Relaxed structures: In0.125Al0.875As0.375Sb0.625/Al0.1875Ga0.8125As0.625Sb0.375 on InP(001)

Each layer is strained to the substrate's lattice, and an alloy is one quasirandom cell.

Bulk In0.125Al0.875As0.375Sb0.625, strained in its (001) plane (14 Al, 6 As, 2 In and 10 Sb atoms), relaxed in r2SCAN+rVV10:
32
Lattice="8.3226 0 0 0 8.3226 0 0 0 12.3076" pbc="T T T"
Al 0.012 4.283 0.619
In 4.166 4.264 0.622
Al 0.103 8.218 0.737
In 4.061 8.241 0.747
Sb 2.003 4.181 2.326
Sb 6.332 4.191 2.321
As 1.977 8.287 2.323
Sb 6.324 8.295 2.335
Al 2.049 1.953 3.78
Al 2.055 6.354 3.813
Al 6.259 2.085 3.904
Al 6.253 6.238 3.945
Sb 4.114 2.042 5.449
Sb 0.037 2.044 5.486
Sb 0.04 6.273 5.476
Sb 4.111 6.275 5.451
Al 0.125 4.177 7.019
Al 4.031 4.173 7.022
Al 0.005 8.299 7.121
Al 4.156 8.304 7.126
As 2.066 4.207 8.517
Sb 6.253 4.191 8.49
As 2.065 8.288 8.5
As 6.259 8.265 8.492
Al 2.04 2.079 9.791
Al 6.292 1.952 9.886
Al 2.061 6.262 9.967
Al 6.272 6.345 10.059
Sb 4.136 2.047 11.323
As 4.137 6.298 11.306
Sb 0.04 2.051 11.5
As 0.037 6.29 11.472

A superlattice of the two layers (25 Al, 24 As, 19 Ga, 4 In and 24 Sb atoms), relaxed in r2SCAN:
96
Lattice="8.3226 0 0 0 8.3226 0 0 0 35.7879" pbc="T T T"
In 4.106 0.001 0.725
In 4.166 4.153 0.655
Al 0.005 4.266 0.725
Al 0.08 8.229 0.805
As 2.012 8.311 2.319
Sb 2.021 4.158 2.382
Sb 6.309 4.163 2.386
Sb 6.311 8.316 2.395
Al 2.048 1.937 3.828
Al 2.078 6.37 3.814
Al 6.261 2.082 3.98
Al 6.23 6.235 3.97
Sb 0.046 2.04 5.534
Sb 4.108 2.039 5.496
Sb 0.044 6.278 5.466
Sb 4.104 6.279 5.485
Al 0.129 4.192 7.033
Al 4.028 4.176 7.048
Al 0.005 8.285 7.141
Al 4.155 8.302 7.157
As 2.064 4.21 8.534
Sb 6.255 4.194 8.505
As 2.063 8.283 8.515
As 6.259 8.261 8.509
Al 2.04 2.077 9.794
Al 6.29 1.95 9.897
Al 2.061 6.262 9.974
Al 6.268 6.346 10.072
Sb 4.13 2.043 11.331
As 4.131 6.305 11.313
Sb 0.043 2.047 11.496
As 0.041 6.295 11.467
Al 0.015 4.285 12.902
In 4.159 4.269 12.926
Al 0.117 8.217 13.04
In 4.041 8.24 13.071
Sb 1.989 4.188 14.618
Sb 6.342 4.199 14.594
Sb 6.333 8.289 14.613
As 1.962 8.279 14.665
Al 2.035 1.98 16.083
Al 2.027 6.327 16.148
Al 6.266 2.088 16.151
Al 6.277 6.238 16.222
Sb 4.138 2.063 17.689
Sb 4.137 6.267 17.707
Sb 0.005 2.064 17.767
Sb 0.008 6.261 17.827
Ga 0.007 4.148 19.347
Ga 4.143 4.173 19.26
Al 4.17 8.319 19.328
Al 8.305 0.018 19.407
As 2.106 4.165 20.672
As 6.207 4.164 20.684
As 2.102 8.319 20.683
As 6.211 8.321 20.738
Ga 2.155 2.087 22.012
Ga 2.094 6.236 22.049
Ga 6.145 2.098 22.077
Ga 6.224 6.227 22.109
As 0.038 6.236 23.445
Sb 0.024 2.091 23.52
As 4.115 2.086 23.472
As 4.123 6.238 23.456
Ga 4.074 4.17 24.83
Ga 4.079 8.315 24.831
Ga 0.103 4.289 24.943
Al 0.116 8.187 24.939
As 2.128 4.202 26.34
As 2.132 8.285 26.347
Sb 6.21 4.207 26.35
Sb 6.212 8.279 26.355
Ga 2.098 2.091 27.675
Ga 6.236 2.086 27.837
Ga 2.191 6.236 27.787
Ga 6.109 6.239 27.964
Sb 0.044 2.081 29.31
Sb 4.126 2.087 29.341
Sb 0.029 6.24 29.308
As 4.108 6.242 29.361
Ga 4.139 4.263 30.825
Al 4.134 8.213 30.826
Ga 0.018 4.168 30.876
Al 0.025 8.314 30.894
As 2.088 4.193 32.232
As 6.234 4.191 32.212
As 2.093 8.287 32.229
As 6.23 8.286 32.178
Ga 2.145 2.081 33.532
Ga 6.176 2.061 33.523
Ga 2.059 6.239 33.638
Ga 6.269 6.257 33.627
As 4.158 2.06 34.899
As 4.161 6.255 34.922
Sb 0.004 2.067 35.055
As 0.01 6.267 35.081
